Relaxed surfaces of GeFe5Al2 (P4/nmm)

Miller indices refer to the conventional cell with roughly a = 4.1 Å, c = 11.6 Å. A slab's termination, or an adsorbate's site, needn't be the most stable one. Unless it was free, the lattice is the bulk crystal's, which may come from another functional.

A (001) slab (4 Al, 10 Fe and 2 Ge atoms, net moment 19.7 μB), relaxed in RPBE:
16
Lattice="4.2902 0 0 0 4.2902 0 0 0 24.8789" pbc="T T F"
Ge 3.218 3.218 7.19
Fe 3.218 1.073 8.348
Fe 1.073 3.218 8.348
Al 1.073 1.073 9.663
Fe 3.218 3.218 9.755
Fe 3.218 1.073 11.06
Fe 1.073 3.218 11.06
Al 3.218 3.218 12.416
Al 1.073 1.073 12.463
Fe 3.218 1.073 13.819
Fe 1.073 3.218 13.819
Fe 1.073 1.073 15.124
Al 3.218 3.218 15.216
Fe 3.218 1.073 16.531
Fe 1.073 3.218 16.531
Ge 1.073 1.073 17.689

A (001) slab (8 Al, 20 Fe and 4 Ge atoms, net moment 40 μB), relaxed in RPBE with the first 18 atoms held:
32
Lattice="4.2902 4.2902 0 -4.2902 4.2902 0 0 0 24.8789" pbc="T T F"
Ge -1.073 3.218 5.94
Ge 3.218 3.218 5.94
Fe -1.073 1.073 7.098
Fe -3.218 3.218 7.098
Fe 1.073 3.218 7.098
Fe -1.073 5.363 7.098
Al 1.073 1.073 8.413
Al 1.073 5.363 8.413
Fe -1.073 3.218 8.505
Fe 3.218 3.218 8.505
Fe -1.073 1.073 9.81
Fe -3.218 3.218 9.81
Fe 1.073 3.218 9.81
Fe -1.073 5.363 9.81
Al 1.073 1.073 11.213
Al -1.073 3.218 11.166
Al 3.218 3.218 11.166
Al 1.073 5.363 11.213
Fe -1.073 1.073 12.57
Fe -3.218 3.218 12.566
Fe 1.072 3.218 12.575
Fe -1.073 5.362 12.57
Fe -3.217 5.359 13.874
Fe 1.072 5.367 13.874
Al -1.079 3.217 13.967
Al -1.069 7.507 13.965
Fe -3.219 3.218 15.292
Fe 1.072 3.218 15.28
Fe -1.073 5.362 15.286
Fe 3.217 5.362 15.286
Ge 1.071 1.077 16.441
Ge 1.072 5.36 16.441
